Relaxed surfaces of Ba2BiNbO6 (Fm-3m)

Miller indices refer to the conventional cell with roughly a = 8.6 Å. A slab's termination, or an adsorbate's site, needn't be the most stable one. Unless it was free, the lattice is the bulk crystal's, which may come from another functional.

A (111) slab (12 Ba, 6 Bi, 6 Nb and 36 O atoms), relaxed in r2SCAN with the first 22 atoms held:
60
Lattice="6.0851 0 0 0 10.5397 0 0 0 30.7054" pbc="T T F"
Bi 0 3.513 12.868
Bi 3.043 8.783 12.868
Ba 3.043 1.757 14.111
Ba 0 7.026 14.111
O 0 1.623 14.205
O 1.637 4.458 14.205
O 4.448 4.458 14.205
O 3.043 6.893 14.205
O 1.406 9.728 14.205
O 4.679 9.728 14.205
Nb 0 0 15.353
Nb 3.043 5.27 15.353
O 1.406 0.812 16.5
O 4.679 0.812 16.5
O 3.043 3.647 16.5
O 1.637 6.081 16.5
O 4.448 6.081 16.5
O 0 8.917 16.5
Ba 0 3.513 16.595
Ba 3.043 8.783 16.595
Bi 3.043 1.757 17.837
Bi 0 7.026 17.837
Bi 0 0.033 8.082
O 1.465 1.06 9.064
O 4.62 1.06 9.064
Ba 0 3.694 9.25
O 1.434 6.336 9.292
O 4.652 6.336 9.292
Ba 3.043 8.47 9.372
O 0 8.926 9.358
O 3.043 3.403 9.472
Nb 0 6.981 10.303
Nb 3.043 1.775 10.374
O 3.043 10.424 11.129
O 0 5.274 11.372
Ba 3.043 5.343 11.397
O 1.642 2.301 11.615
O 4.443 2.301 11.615
O 1.401 7.776 11.623
O 4.684 7.776 11.623
Ba 0 10.47 11.711
Ba 0 0.07 18.995
O 1.401 2.764 19.082
O 4.684 2.764 19.082
O 1.642 8.239 19.091
O 4.443 8.239 19.091
Ba 3.043 5.196 19.309
O 0 5.266 19.334
O 3.043 0.116 19.577
Nb 3.043 8.764 20.331
Nb 0 3.558 20.403
O 3.043 7.136 21.234
O 0 1.614 21.348
Ba 3.043 2.069 21.334
O 1.434 4.204 21.413
O 4.652 4.204 21.413
Ba 0 6.846 21.456
O 1.465 9.479 21.641
O 4.62 9.479 21.641
Bi 0 10.506 22.623

A (111) slab (6 Ba, 3 Bi, 3 Nb and 18 O atoms), relaxed in r2SCAN with the first 10 atoms held:
30
Lattice="6.0851 0 0 -3.0426 5.2699 0 0 0 29.4633" pbc="T T F"
Ba 0 3.513 12.868
O 1.637 0.945 12.963
O 4.448 0.945 12.963
O 3.043 3.38 12.963
Nb 3.043 1.757 14.111
O 3.043 0.133 15.258
O 1.637 2.568 15.258
O 4.448 2.568 15.258
Ba 0 0 15.353
Bi 0 3.513 16.595
Ba 0 0 8.053
O -1.435 2.685 8.213
O 1.435 2.685 8.213
O 0 5.171 8.213
Nb 0 3.513 9.024
Ba 3.043 1.757 10.132
O 0 1.818 10.501
O -1.468 4.361 10.501
O 1.468 4.361 10.501
Bi 0 0 11.588
Ba 3.043 1.757 17.783
O 0 1.608 18.048
O -1.65 4.466 18.048
O 1.65 4.466 18.048
Nb 0 0 19.193
Ba 0 3.513 20.068
O 1.533 0.885 20.253
O 4.552 0.885 20.253
O 3.043 3.499 20.253
Bi 3.043 1.757 21.567

A (210) slab (12 Ba, 6 Bi, 6 Nb and 36 O atoms), relaxed in r2SCAN with the first 24 atoms held:
60
Lattice="8.6057 0 0 -4.3028 9.6214 0 0 0 27.3457" pbc="T T F"
O 4.303 1.778 11.675
Ba -2.151 6.735 11.749
Ba 2.151 6.735 11.749
O 0 2.071 11.822
O 0 8.732 12.564
Nb 0 3.849 12.711
O 1.988 3.849 12.711
Bi 4.303 3.849 12.711
O 6.618 3.849 12.711
O 4.303 8.586 12.857
O 0 5.627 13.6
Ba 2.151 0.962 13.673
Ba 6.454 0.962 13.673
O 4.303 5.919 13.746
O 0 2.96 14.489
O -2.315 7.697 14.635
Bi 0 7.697 14.635
O 2.315 7.697 14.635
Nb 4.303 7.697 14.635
O 4.303 2.813 14.781
O 4.303 9.475 15.524
Ba -2.151 4.811 15.597
Ba 2.151 4.811 15.597
O 4.303 0.146 15.67
Ba 2.205 9.175 8.027
O 3.78 7.275 8.178
O 4.295 3.931 8.389
O -0.394 1.391 8.925
Nb 4.313 5.686 9.006
Bi 0.099 5.831 8.999
O 4.529 0.878 9.073
O -2.392 5.852 9.149
O 2.136 5.341 9.352
Ba 2.312 2.672 9.514
Ba 6.363 2.944 9.9
O 0.267 7.726 9.892
Nb 4.292 0.032 10.742
Bi -0.031 0.183 10.673
O 2.393 0.092 10.818
O -0.196 4.81 10.831
O 6.395 0.024 10.928
O 4.285 5.622 10.922
O 2.21 1.9 16.418
O 0.018 5.924 16.424
O 6.213 1.833 16.527
O 4.499 6.736 16.514
Nb 4.313 1.892 16.603
Bi 0.031 1.742 16.673
Ba -2.061 8.601 17.445
O 4.036 3.82 17.453
Ba 1.991 8.874 17.832
O 2.167 6.205 17.994
O -1.911 5.694 18.197
O 4.077 1.046 18.273
Bi 4.204 5.715 18.347
Nb -0.011 5.86 18.339
O 0.394 0.533 18.42
O 0.008 7.615 18.957
O 0.523 4.271 19.167
Ba 2.098 2.371 19.319

A (110) slab (8 Ba, 4 Bi, 4 Nb and 24 O atoms), relaxed in r2SCAN with the first 16 atoms held:
40
Lattice="6.0851 0 0 0 8.6057 0 0 0 27.739" pbc="T T F"
Bi 0 0 12.348
Ba 3.043 2.151 12.348
O 0 2.315 12.348
Nb 0 4.303 12.348
O 0 6.291 12.348
Ba 3.043 6.454 12.348
O 1.406 4.303 13.754
O 4.679 4.303 13.754
O 1.637 0 13.985
O 4.448 0 13.985
Nb 3.043 0 15.391
O 3.043 1.988 15.391
Ba 0 2.151 15.391
Bi 3.043 4.303 15.391
Ba 0 6.454 15.391
O 3.043 6.618 15.391
O 1.525 0 8.192
O 4.56 0 8.192
Nb 3.043 0 9.246
Ba 0 1.803 9.363
Bi 3.043 4.303 9.401
Ba 0 6.803 9.363
O 3.043 2.041 9.584
O 3.043 6.565 9.584
O 1.474 4.303 10.817
O 4.611 4.303 10.817
O 1.618 0 10.867
O 4.467 0 10.867
O 1.569 0 16.922
O 4.517 0 16.922
O 1.425 4.303 16.872
O 4.661 4.303 16.872
O 0 2.262 18.155
O 0 6.344 18.155
Bi 0 0 18.338
Ba 3.043 2.5 18.376
Ba 3.043 6.106 18.376
Nb 0 4.303 18.493
O 1.518 4.303 19.547
O 4.567 4.303 19.547

A (311) slab (8 Ba, 4 Bi, 4 Nb and 24 O atoms), relaxed in r2SCAN with the first 15 atoms held:
40
Lattice="6.0851 0 0 -3.0426 10.091 0 0 0 26.1788" pbc="T T F"
Bi 0 5.504 11.193
O 3.043 1.904 11.693
Ba 0 1.835 11.841
O -1.637 6.985 11.891
O 1.637 6.985 11.891
Nb 3.043 8.256 12.49
Ba 3.043 4.587 13.139
O -1.637 9.528 13.089
O 1.637 9.528 13.089
O 0 4.517 13.287
Bi 3.043 0.917 13.787
O 3.043 7.409 14.288
Ba 0 7.339 14.436
O 1.406 2.398 14.485
O 4.679 2.398 14.485
O 3.26 3.745 8.225
Ba -0.155 3.721 8.254
O 1.521 8.422 8.564
Bi 2.809 9.974 8.642
O -0.448 6.036 9.081
O 4.471 1.284 9.335
Ba 3.017 6.313 9.31
O 1.497 1.705 9.436
Nb 3.017 2.788 9.816
Ba -0.026 9.169 10.517
O 4.697 3.73 10.631
O 1.906 4.205 10.583
O 3.2 9.221 10.679
Nb -0.055 3.808 15.124
O 1.463 5.145 15.544
O 4.555 5.051 15.571
Ba -0.055 0.389 15.716
Bi 3.016 6.648 16.288
O 1.451 8.263 16.521
O -1.486 8.383 16.529
O 0.157 2.868 16.756
Ba 2.865 3.121 16.864
O 3.234 0.712 17.175
Nb 0.011 8.992 17.549
O -0.013 8.564 19.234
